Relaxed structures from a DFT study of interstitial H near the interface of SiO2 on Si(111)

They can include metastable forms and reference structures, such as a clean host or a free molecule. Learned potentials proposed many of the starting structures, and made any amorphous part.

A periodic cell (H7O85Si182, charge +1), relaxed in r2SCAN:
274
Lattice="11.5491 0 0 0 13.3358 0 -0.2515 0.7446 30.4363" pbc="T T T"
Si 9.532 3.634 0.54
Si 7.599 0.2 0.622
Si 11.429 0.286 0.675
Si 1.944 3.454 0.717
Si 0.022 6.903 0.717
Si 3.741 6.939 0.718
Si 1.844 10.277 0.698
Si 5.597 10.337 0.672
Si 9.579 10.263 0.651
Si 3.772 0.391 0.76
Si 5.643 3.613 0.777
Si 7.606 6.855 0.826
Si 7.617 2.475 1.33
Si 7.581 9.17 1.324
Si 11.446 2.511 1.421
Si 1.841 12.522 1.411
Si 1.887 5.719 1.467
Si 9.6 5.813 1.467
Si 11.484 9.141 1.47
Si 3.743 9.158 1.501
Si 5.664 12.525 1.486
Si 9.532 12.476 1.457
Si 5.645 5.824 1.558
Si 3.805 2.502 1.731
Si 7.594 2.5 3.717
Si 7.61 9.156 3.729
Si 11.466 2.508 3.802
Si 1.867 5.778 3.83
Si 9.577 5.811 3.821
Si 11.471 9.143 3.822
Si 3.768 9.154 3.846
Si 1.85 12.496 3.787
Si 5.683 12.5 3.839
Si 9.534 12.474 3.814
Si 5.669 5.829 3.889
Si 3.775 2.494 4.022
Si 9.507 1.393 4.506
Si 1.812 1.355 4.641
Si 7.626 4.711 4.575
Si 11.48 4.706 4.632
Si 1.845 8.018 4.599
Si 9.527 8.047 4.583
Si 5.704 8.063 4.617
Si 3.758 11.382 4.621
Si 7.608 11.359 4.583
Si 11.478 11.38 4.586
Si 5.727 1.368 4.651
Si 3.768 4.723 4.716
Si 9.243 1.554 6.83
Si 7.606 4.742 6.94
Si -0.052 11.287 6.945
Si 7.639 11.343 6.945
Si 1.923 1.372 7
Si 5.734 1.374 6.998
Si -0.057 4.703 6.978
Si 3.778 4.709 7.044
Si 1.866 8.002 6.955
Si 9.548 8.033 6.956
Si 5.708 8.057 6.974
Si 3.784 11.37 6.982
H 10.631 0.891 7.212
Si 3.825 0.247 7.798
Si 7.602 0.204 7.795
Si 1.847 3.59 7.804
Si 5.721 3.598 7.772
Si 9.527 3.674 7.769
Si 3.791 6.933 7.782
Si 7.618 6.948 7.773
Si 11.48 6.929 7.762
Si 1.875 10.212 7.761
Si 9.553 10.246 7.779
Si 5.709 10.267 7.777
Si 0.228 13.388 7.925
Si 1.867 3.592 10.148
Si 5.738 3.595 10.117
Si 9.552 3.595 10.118
Si -0.051 6.926 10.123
Si 3.792 6.927 10.13
Si 7.631 6.927 10.142
Si 1.845 10.227 10.117
Si 9.566 10.249 10.145
Si 5.716 10.263 10.136
Si 7.646 13.579 10.147
Si 3.802 0.262 10.167
Si -0.077 13.57 10.232
Si -0.076 2.494 10.904
Si 3.812 2.51 10.908
Si 7.648 2.465 10.907
Si 1.873 5.815 10.928
Si 5.701 5.804 10.928
Si 9.572 5.825 10.897
Si 3.782 9.148 10.898
Si 7.639 9.154 10.935
Si 1.877 12.437 10.919
Si -0.076 9.13 10.96
Si 5.723 12.472 10.955
Si 9.528 12.454 10.985
Si -0.074 2.48 13.25
Si 9.592 5.825 13.245
Si 3.775 9.146 13.239
Si 3.827 2.536 13.255
Si 7.672 2.456 13.255
Si 1.889 5.81 13.291
Si 5.698 5.79 13.289
Si -0.087 9.123 13.339
Si 7.65 9.161 13.299
Si 1.849 12.433 13.264
Si 5.722 12.479 13.323
Si 9.514 12.477 13.362
Si 1.896 1.365 13.86
Si 5.725 1.396 14.04
Si -0.046 4.699 14.041
Si 7.674 4.691 13.952
Si 5.706 8.037 13.971
Si 9.58 1.38 14.138
Si 1.878 8.028 14.073
Si 9.521 8.004 14.147
Si 3.785 11.348 14.053
Si -0.108 11.361 14.089
Si 3.779 4.722 14.205
Si 7.6 11.345 14.219
Si 1.935 1.341 16.144
Si 7.704 4.654 16.265
Si 5.7 8.038 16.288
Si 5.721 1.407 16.381
Si -0.012 4.711 16.39
Si 1.89 8.032 16.428
Si 3.749 11.339 16.399
Si 11.383 11.356 16.447
Si 9.611 1.403 16.532
Si 9.486 7.937 16.542
Si 7.559 11.327 16.645
Si 3.781 4.728 16.653
Si 1.774 10.27 17.12
Si 0.074 13.616 17.086
Si 3.805 13.581 17.051
Si 1.819 3.449 17.169
Si 5.811 3.635 17.173
Si 7.457 6.785 17.176
Si -0.031 6.924 17.19
Si 7.612 13.643 17.196
Si 9.625 3.676 17.259
Si 3.859 7.045 17.331
Si 5.564 10.15 17.304
Si 9.502 10.151 17.329
H 3.756 13.622 18.53
O 1.522 2.995 18.743
O 6.924 6.463 18.727
O 1.657 10.312 18.75
O 0.549 13.787 18.664
O 7.418 0.546 18.817
O 6.163 3.864 18.777
O 9.741 3.909 18.895
O 4.138 7.436 18.933
O 5.244 9.845 18.914
O 9.574 9.917 18.973
Si 0.166 6.828 19.524
Si 1.196 1.634 19.568
Si 6.572 5.165 19.668
H 1.203 5.841 19.903
Si 4.536 8.72 19.881
O 10.244 6.289 20.047
O 7.989 11.663 20.041
O 0.597 8.293 20.129
Si 9.53 4.829 20.23
Si 1.614 9.566 20.177
Si 8.031 13.269 20.167
O 2.54 1.096 20.279
Si 8.909 10.377 20.377
O 9.54 13.79 20.358
O 7.937 4.898 20.488
O 3.139 9.186 20.549
O 0.121 1.92 20.731
O 5.309 5.37 20.669
O 7.988 9.244 21.059
O 5.534 8.482 21.154
O 1.114 10.655 21.248
O 10.045 10.751 21.438
O 7.198 13.739 21.431
Si 10.635 0.906 21.452
O 4.777 1.393 21.54
O 10.17 4.18 21.542
Si 3.179 1.468 21.708
Si -0.123 11.308 22.037
O -0.141 12.92 21.957
O 2.728 2.965 22.144
Si 6.712 9.171 22.056
Si 5.184 5.52 22.278
Si 6.033 0.874 22.402
O 1.37 6.809 22.591
O 6.303 10.649 22.585
O 10.005 1.795 22.658
O 6.632 6.114 22.668
O 3.928 6.449 22.741
Si 10.444 3.352 22.888
O 2.66 13.776 22.857
H 0.582 7.203 22.971
O 5.117 4.114 23.076
O 0.436 3.408 23.276
O 5.558 12.999 23.333
O 6.624 2.021 23.356
Si 2.004 3.388 23.54
O 7.094 8.427 23.464
Si 2.549 6.345 23.607
O -0.016 10.854 23.569
Si 6.033 11.572 23.881
Si 7.014 6.906 24.008
Si 6.001 3.277 24.133
O 9.702 4.035 24.135
O 2.457 4.813 24.085
Si 2.281 0.707 24.418
O 8.415 6.346 24.629
O 2.375 2.296 24.674
O 0.755 13.614 24.68
O 7.222 4.072 24.798
O 4.822 11.034 24.8
O 7.337 11.746 24.843
O 2.296 10.87 24.935
H 9.864 13.07 24.855
O 5.781 6.619 25.045
O 2.383 7.165 25.004
Si 0.712 10.586 24.973
Si 8.639 4.781 25.06
O 0.567 9.024 25.304
O 5.041 2.829 25.353
O 3.309 13.237 25.368
Si 3.544 11.648 25.577
Si 11.106 13.065 25.623
Si 1.475 7.945 26.087
O 0.023 11.562 26.064
Si 7.543 11.984 26.433
O 9.077 4.671 26.615
Si 5.724 6.264 26.629
O 7.528 13.556 26.811
Si 5.087 3.243 26.914
O 8.944 11.304 26.884
O 10.918 13.983 26.931
O 5.791 4.701 27.025
O 0.357 7.127 26.959
O 7.035 7.028 27.147
O 2.478 8.61 27.177
O 3.756 11.421 27.17
O 4.358 6.795 27.276
O 6.37 11.271 27.259
O 3.622 3.309 27.57
O 5.909 2.124 27.731
O 8.476 2.427 27.825
O 10.929 3.167 27.794
O 10.636 9.376 27.787
Si 7.302 1.35 27.943
O 1.55 1.759 27.909
Si 9.415 3.726 27.882
Si -0.051 1.666 28.023
Si 3.763 8.09 28.012
O 4.911 9.221 28.036
Si 5.023 10.831 27.989
O 9.471 7.053 28.079
Si 10.912 7.787 28.06
Si 9.313 10.276 28.073
O 8.071 9.241 28.247
Si 7.971 7.628 28.278
Si 2.677 2.626 28.671
O 9.228 4.461 29.322
O 9.475 11.114 29.447
O 7.317 14.039 29.426
O 11.066 1.088 29.473
O 0.013 7.613 29.526
O 3.359 7.695 29.517
O 5.064 11.363 29.508
O 3.508 1.574 29.6
O 1.973 3.804 29.564
H 1.607 10.976 29.643
H 5.198 4.39 29.736
O 7.278 7.214 29.664

A periodic cell (H7O85Si182, charge +1), relaxed in r2SCAN:
274
Lattice="11.5491 0 0 0 13.3358 0 -0.2515 0.7446 30.4363" pbc="T T T"
Si 9.546 3.618 0.548
Si 7.614 0.195 0.637
Si 11.443 0.278 0.677
Si 1.96 3.444 0.728
Si 0.032 6.889 0.717
Si 3.75 6.922 0.721
Si 1.856 10.267 0.698
Si 5.607 10.33 0.671
Si 9.595 10.255 0.65
Si 3.784 0.382 0.765
Si 5.673 3.589 0.8
Si 7.617 6.828 0.814
Si 7.593 9.144 1.289
Si 7.648 2.458 1.376
Si 11.461 2.501 1.428
Si 1.852 12.511 1.413
Si 1.896 5.708 1.475
Si 9.612 5.798 1.47
Si 3.755 9.144 1.499
Si 11.496 9.127 1.467
Si 5.677 12.517 1.496
Si 9.546 12.466 1.463
Si 5.657 5.806 1.559
Si 3.823 2.49 1.741
Si 7.621 9.101 3.686
Si 7.649 2.475 3.768
Si 11.479 2.484 3.806
Si 1.876 5.764 3.837
Si 9.594 5.789 3.824
Si 3.775 9.142 3.844
Si 11.485 9.131 3.818
Si 1.853 12.493 3.79
Si 9.562 12.471 3.82
Si 5.684 5.807 3.891
Si 5.686 12.488 3.852
Si 3.796 2.477 4.031
Si 7.625 11.308 4.503
Si 9.55 1.367 4.596
Si 7.644 4.697 4.59
Si 11.495 4.685 4.641
Si 1.854 8.007 4.602
Si 5.71 8.043 4.609
Si 9.544 8.026 4.575
Si 3.758 11.371 4.618
Si 11.488 11.36 4.593
Si 1.829 1.352 4.652
Si 5.757 1.362 4.662
Si 3.78 4.71 4.718
Si 7.636 10.996 6.828
Si 1.839 1.358 7.011
Si 5.675 1.435 7.006
Si 9.619 1.441 6.96
Si -0.035 4.717 6.988
Si 3.766 4.729 7.045
Si 7.647 4.717 6.952
Si 1.861 8.046 6.957
Si 5.708 8.02 6.97
Si 9.563 8.006 6.952
Si 3.768 11.389 6.977
Si 11.485 11.383 6.95
H 7.642 12.548 7.162
Si 11.466 0.246 7.805
Si 3.779 0.264 7.806
Si 1.854 3.583 7.8
Si 9.575 3.648 7.77
Si 5.716 3.652 7.781
Si -0.048 6.935 7.766
Si 3.77 6.947 7.785
Si 7.632 6.929 7.778
Si 5.652 10.227 7.793
Si 9.617 10.213 7.787
Si 1.844 10.262 7.76
Si 7.651 0.614 7.916
Si 1.861 3.6 10.147
Si 5.734 3.609 10.126
Si 9.569 3.612 10.119
Si -0.049 6.94 10.128
Si 3.791 6.94 10.133
Si 7.634 6.932 10.147
Si 1.841 10.251 10.116
Si -0.081 0.255 10.162
Si 3.781 0.275 10.17
Si 7.642 0.253 10.214
Si 5.719 10.268 10.152
Si 9.562 10.262 10.155
Si -0.077 2.49 10.91
Si 3.807 2.522 10.912
Si 7.656 2.5 10.925
Si 1.873 5.822 10.93
Si 5.7 5.818 10.934
Si 9.576 5.837 10.904
Si 3.772 9.162 10.899
Si 7.642 9.158 10.941
Si 1.847 12.462 10.907
Si -0.073 9.144 10.963
Si 5.698 12.482 10.958
Si 9.556 12.475 10.987
Si 3.773 9.16 13.241
Si -0.071 2.49 13.254
Si 3.827 2.547 13.259
Si 7.674 2.474 13.272
Si 1.889 5.819 13.294
Si 5.697 5.803 13.295
Si 9.596 5.837 13.251
Si -0.087 9.136 13.343
Si 7.65 9.171 13.305
Si 1.841 12.449 13.253
Si 5.717 12.487 13.327
Si 9.514 12.487 13.365
Si 1.896 1.375 13.867
Si 5.724 1.407 14.043
Si -0.044 4.707 14.046
Si 7.676 4.709 13.96
Si 5.704 8.05 13.975
Si 9.584 1.39 14.143
Si 1.877 8.038 14.075
Si -0.106 11.373 14.094
Si 3.775 11.362 14.052
Si 3.779 4.732 14.209
Si 9.524 8.016 14.151
Si 7.6 11.356 14.22
Si 1.937 1.35 16.151
Si 7.707 4.664 16.272
Si 5.701 8.048 16.291
Si 5.723 1.415 16.385
Si -0.009 4.72 16.394
Si 1.891 8.041 16.43
Si 3.748 11.349 16.399
Si 9.613 1.411 16.538
Si 9.488 7.947 16.545
Si 11.385 11.366 16.451
Si 7.559 11.336 16.649
Si 3.782 4.736 16.658
Si 1.776 10.279 17.123
Si 0.076 13.625 17.091
Si 3.806 13.589 17.056
Si 1.821 3.457 17.176
Si 5.814 3.644 17.175
Si 7.459 6.795 17.18
Si -0.029 6.934 17.194
Si 7.614 13.652 17.201
Si 9.629 3.684 17.263
Si 3.86 7.054 17.333
Si 5.564 10.16 17.306
Si 9.504 10.159 17.332
H 3.76 13.626 18.536
O 0.551 0.458 18.669
O 1.524 3.003 18.75
O 6.926 6.473 18.731
O 7.421 0.554 18.823
O 6.17 3.872 18.778
O 1.661 10.317 18.753
O 9.747 3.916 18.9
O 4.139 7.444 18.935
O 5.244 9.854 18.915
O 9.58 9.921 18.974
Si 0.172 6.835 19.527
Si 1.2 1.641 19.573
Si 6.577 5.173 19.669
H 1.211 5.848 19.901
Si 4.54 8.728 19.884
O 7.998 11.668 20.038
O 10.252 6.294 20.053
O 0.602 8.298 20.135
Si 9.536 4.835 20.234
Si 1.619 9.572 20.181
Si 8.036 13.273 20.171
O 2.545 1.101 20.281
Si 8.914 10.381 20.378
O 9.543 13.8 20.364
O 7.942 4.906 20.489
O 3.144 9.193 20.554
O 0.127 1.925 20.739
O 5.313 5.376 20.67
O 7.992 9.248 21.06
O 5.54 8.486 21.154
O 1.119 10.662 21.251
O 10.05 10.753 21.441
O 7.202 13.732 21.439
Si 10.639 0.911 21.458
O 4.783 1.389 21.543
O 10.172 4.184 21.548
Si 3.186 1.469 21.711
Si -0.119 11.311 22.041
O -0.141 12.923 21.963
Si 6.717 9.174 22.058
O 2.739 2.966 22.15
Si 5.192 5.522 22.279
Si 6.037 0.872 22.408
O 1.375 6.801 22.594
O 6.309 10.65 22.588
O 10.011 1.8 22.665
O 6.64 6.116 22.667
O 3.935 6.45 22.743
Si 10.452 3.357 22.894
O 2.666 13.776 22.859
H 0.586 7.194 22.974
O 5.126 4.116 23.075
O 0.445 3.414 23.276
O 5.562 12.999 23.342
O 6.628 2.021 23.36
Si 2.013 3.389 23.544
O 7.101 8.427 23.465
Si 2.556 6.344 23.609
O -0.012 10.853 23.573
Si 6.038 11.57 23.886
Si 7.022 6.906 24.009
Si 6.008 3.279 24.134
O 9.716 4.04 24.143
O 2.468 4.813 24.092
Si 2.286 0.706 24.42
O 8.421 6.346 24.634
O 2.379 2.295 24.678
O 0.76 13.611 24.679
O 7.232 4.071 24.797
O 4.825 11.031 24.802
O 2.299 10.868 24.94
O 7.34 11.741 24.85
H 9.868 13.072 24.864
O 5.786 6.616 25.042
O 2.391 7.17 25.003
Si 0.716 10.585 24.977
Si 8.647 4.781 25.066
O 0.57 9.024 25.31
O 5.047 2.837 25.356
O 3.313 13.234 25.371
Si 3.548 11.646 25.58
Si 11.113 13.066 25.626
Si 1.482 7.943 26.089
O 0.027 11.562 26.069
Si 7.547 11.968 26.441
O 9.079 4.665 26.622
Si 5.732 6.268 26.628
O 7.532 13.537 26.83
Si 5.1 3.247 26.918
O 8.947 11.282 26.887
O 10.933 13.986 26.933
O 5.804 4.706 27.029
O 0.367 7.118 26.956
O 7.04 7.043 27.138
O 2.481 8.606 27.184
O 3.761 11.418 27.173
O 4.365 6.797 27.274
O 6.375 11.248 27.263
O 3.638 3.309 27.579
O 5.925 2.125 27.728
O 8.495 2.41 27.818
O 10.941 3.168 27.803
O 10.646 9.364 27.794
Si 7.313 1.344 27.95
O 1.563 1.761 27.915
Si 9.422 3.717 27.887
Si -0.038 1.666 28.028
Si 3.764 8.083 28.02
Si 5.024 10.828 27.998
O 9.48 7.04 28.07
Si 10.92 7.773 28.06
O 4.906 9.22 28.063
Si 9.325 10.266 28.083
Si 7.982 7.615 28.279
O 8.087 9.229 28.28
Si 2.693 2.623 28.679
O 9.224 4.442 29.33
O 9.495 11.117 29.446
O 7.322 14.049 29.44
O 11.077 1.083 29.475
O 0.019 7.593 29.525
O 3.36 7.672 29.521
O 5.069 11.376 29.512
O 3.523 1.567 29.605
O 1.993 3.799 29.574
H 1.62 10.967 29.643
O 7.29 7.171 29.656
H 5.254 4.347 29.756

A periodic cell (H7O85Si182, charge +1), relaxed in r2SCAN:
274
Lattice="11.5491 0 0 0 13.3358 0 -0.2515 0.7446 30.4363" pbc="T T T"
Si 9.529 3.618 0.543
Si 7.601 0.193 0.626
Si 9.578 10.255 0.647
Si 11.427 0.277 0.671
Si 1.945 3.443 0.717
Si 0.019 6.886 0.708
Si 3.74 6.924 0.718
Si 1.844 10.267 0.693
Si 5.597 10.327 0.669
Si 3.77 0.381 0.754
Si 5.661 3.591 0.795
Si 7.604 6.843 0.825
Si 7.581 9.159 1.32
Si 7.634 2.454 1.37
Si 11.447 2.501 1.419
Si 1.839 12.513 1.407
Si 1.885 5.707 1.465
Si 9.597 5.799 1.464
Si 3.743 9.145 1.496
Si 11.482 9.124 1.451
Si 5.662 12.516 1.483
Si 9.531 12.466 1.454
Si 5.646 5.807 1.558
Si 3.808 2.49 1.729
Si 7.608 9.149 3.724
Si 7.634 2.462 3.762
Si 11.463 2.487 3.798
Si 1.865 5.762 3.828
Si 9.575 5.793 3.818
Si 3.766 9.143 3.841
Si 11.47 9.119 3.801
Si 1.841 12.489 3.784
Si 5.682 12.49 3.836
Si 9.538 12.47 3.808
Si 5.675 5.812 3.891
Si 3.784 2.478 4.019
Si 1.815 1.355 4.638
Si 9.545 1.361 4.588
Si 7.63 4.687 4.579
Si 11.479 4.688 4.626
Si 1.843 8.003 4.587
Si 9.524 8.032 4.569
Si 5.704 8.05 4.608
Si 11.47 11.349 4.559
Si 3.752 11.373 4.609
Si 7.61 11.352 4.578
Si 5.734 1.356 4.653
Si 3.769 4.708 4.708
Si 7.631 4.696 6.942
Si 1.853 8.012 6.942
Si 9.536 8.027 6.944
Si 7.621 11.349 6.942
Si 11.468 11.319 6.913
Si 1.838 1.35 7.002
Si 5.722 1.356 6.997
Si 9.533 1.359 6.955
Si 3.777 4.702 7.036
Si 11.48 4.704 6.975
Si 5.708 8.043 6.965
Si 3.766 11.366 6.971
Si 11.448 0.201 7.694
Si 9.552 3.588 7.731
Si 11.471 6.931 7.745
Si 1.84 10.23 7.732
Si 9.54 10.244 7.745
Si 3.778 0.249 7.77
Si 7.63 0.225 7.756
Si 1.834 3.585 7.773
Si 5.72 3.584 7.757
Si 3.78 6.933 7.763
Si 7.618 6.918 7.757
Si 5.696 10.261 7.759
Si 11.445 13.203 10.011
Si 7.622 0.246 10.106
Si 3.778 0.268 10.135
Si 5.729 3.588 10.102
Si 1.908 3.667 10.12
Si 9.487 3.656 10.079
Si -0.063 6.94 10.106
Si 3.806 6.941 10.111
Si 7.605 6.941 10.126
Si 1.846 10.189 10.089
Si 9.543 10.229 10.116
Si 5.705 10.282 10.118
H 0.03 1.389 10.442
Si 3.801 2.51 10.907
Si 7.637 2.458 10.904
Si 5.693 5.795 10.92
Si 1.88 5.872 10.927
Si 9.549 5.869 10.894
Si 3.789 9.149 10.888
Si 7.613 9.16 10.925
Si 1.895 12.387 10.901
Si 5.704 12.49 10.942
Si 11.455 2.861 11.025
Si -0.091 9.136 10.952
Si 9.464 12.426 10.989
Si 7.655 2.469 13.25
Si 9.576 5.841 13.242
Si 3.764 9.158 13.229
Si 1.824 12.438 13.246
Si -0.083 2.506 13.32
Si 3.82 2.551 13.251
Si 1.886 5.828 13.291
Si 5.688 5.801 13.281
Si -0.1 9.128 13.331
Si 7.636 9.172 13.29
Si 5.705 12.49 13.31
Si 9.505 12.481 13.364
Si 1.896 1.369 13.85
Si 5.712 1.403 14.038
Si 7.662 4.702 13.95
Si 5.694 8.049 13.967
Si 3.768 11.361 14.043
Si 9.551 1.387 14.14
Si -0.054 4.741 14.065
Si 1.868 8.044 14.072
Si 9.507 8.018 14.145
Si 11.428 11.362 14.088
Si 3.771 4.735 14.205
Si 7.582 11.356 14.214
Si 1.921 1.348 16.137
Si 7.694 4.664 16.263
Si 5.689 8.047 16.284
Si 5.709 1.418 16.38
Si -0.02 4.733 16.41
Si 1.88 8.045 16.427
Si 3.736 11.35 16.391
Si 11.37 11.363 16.446
Si 9.598 1.413 16.535
Si 9.473 7.948 16.539
Si 7.545 11.336 16.642
Si 3.772 4.738 16.653
Si 3.792 13.591 17.046
Si 1.764 10.281 17.119
Si 0.061 13.623 17.082
Si 1.812 3.456 17.168
Si 5.802 3.645 17.173
Si 7.445 6.795 17.175
Si -0.042 6.948 17.198
Si 7.597 13.651 17.197
Si 9.613 3.688 17.261
Si 3.848 7.056 17.33
Si 5.55 10.16 17.299
Si 9.489 10.159 17.328
H 3.737 13.633 18.525
O 0.54 0.455 18.658
O 1.519 2.994 18.739
O 6.913 6.472 18.725
O 1.648 10.32 18.749
O 7.405 0.552 18.817
O 6.158 3.873 18.775
O 9.73 3.92 18.896
O 4.127 7.447 18.93
O 5.229 9.856 18.908
O 9.565 9.92 18.969
Si 0.157 6.845 19.531
Si 1.188 1.636 19.567
Si 6.563 5.175 19.668
H 1.196 5.856 19.901
Si 4.527 8.731 19.88
O 10.235 6.301 20.048
O 7.984 11.667 20.032
O 0.587 8.308 20.138
Si 9.522 4.84 20.232
Si 1.606 9.58 20.18
Si 8.022 13.272 20.166
O 2.529 1.093 20.279
Si 8.902 10.381 20.375
O 9.529 13.799 20.355
O 7.928 4.909 20.487
O 3.131 9.197 20.548
O 0.11 1.926 20.725
O 5.298 5.379 20.665
O 5.528 8.49 21.147
O 7.981 9.249 21.059
O 1.109 10.674 21.246
O 10.04 10.757 21.433
O 7.188 13.733 21.432
Si 10.623 0.915 21.451
O 4.769 1.387 21.535
O 10.165 4.191 21.541
Si 3.171 1.464 21.708
Si -0.132 11.317 22.038
O -0.156 12.929 21.96
O 2.722 2.962 22.142
Si 6.704 9.177 22.056
Si 5.176 5.526 22.276
Si 6.024 0.874 22.402
O 1.356 6.802 22.589
O 6.295 10.655 22.579
O 9.992 1.806 22.653
O 6.622 6.123 22.663
O 3.917 6.453 22.736
Si 10.438 3.362 22.889
O 2.653 13.773 22.856
H 0.57 7.198 22.973
O 5.111 4.119 23.069
O 6.617 2.027 23.347
O 0.431 3.41 23.27
O 5.551 13.003 23.338
Si 1.999 3.387 23.538
O 7.083 8.432 23.463
Si 2.538 6.344 23.604
O -0.024 10.855 23.567
Si 6.026 11.573 23.881
Si 7.005 6.91 24.007
Si 5.995 3.281 24.128
O 9.701 4.048 24.135
O 2.454 4.812 24.082
Si 2.273 0.705 24.419
O 8.405 6.351 24.628
O 2.367 2.294 24.671
O 0.746 13.612 24.676
O 7.218 4.075 24.788
O 4.812 11.033 24.794
O 7.33 11.741 24.84
O 2.287 10.869 24.934
H 9.857 13.069 24.853
O 5.77 6.618 25.04
O 2.371 7.167 24.998
Si 0.703 10.586 24.973
Si 8.632 4.786 25.061
O 5.035 2.831 25.346
O 0.557 9.024 25.302
O 3.301 13.234 25.368
Si 3.536 11.646 25.577
Si 11.098 13.065 25.622
Si 1.462 7.941 26.085
O 0.015 11.562 26.064
Si 7.536 11.972 26.432
O 9.067 4.671 26.615
Si 5.713 6.262 26.626
O 7.519 13.541 26.816
Si 5.082 3.24 26.909
O 0.342 7.118 26.945
O 8.938 11.289 26.878
O 10.911 13.987 26.926
O 5.786 4.698 27.018
O 7.021 7.03 27.144
O 2.463 8.6 27.18
O 6.361 11.251 27.249
O 3.75 11.416 27.168
O 4.343 6.788 27.268
O 3.618 3.305 27.565
O 5.905 2.118 27.719
O 8.472 2.418 27.802
O 10.921 3.168 27.796
O 10.629 9.364 27.79
Si 7.297 1.345 27.939
O 1.544 1.76 27.901
Si 9.404 3.72 27.881
Si -0.057 1.667 28.021
Si 3.75 8.079 28.012
O 4.896 9.212 28.034
Si 5.016 10.82 27.988
O 9.458 7.043 28.073
Si 10.901 7.772 28.056
Si 9.307 10.267 28.073
Si 7.961 7.621 28.278
O 8.065 9.234 28.251
Si 2.674 2.621 28.668
O 9.205 4.443 29.324
O 9.468 11.112 29.441
O 7.313 14.048 29.427
O 11.063 1.082 29.468
O 0.008 7.585 29.516
O 3.355 7.678 29.517
O 5.065 11.355 29.504
O 3.503 1.565 29.593
O 1.974 3.799 29.561
H 1.613 10.969 29.637
O 7.269 7.202 29.662
H 5.244 4.354 29.751
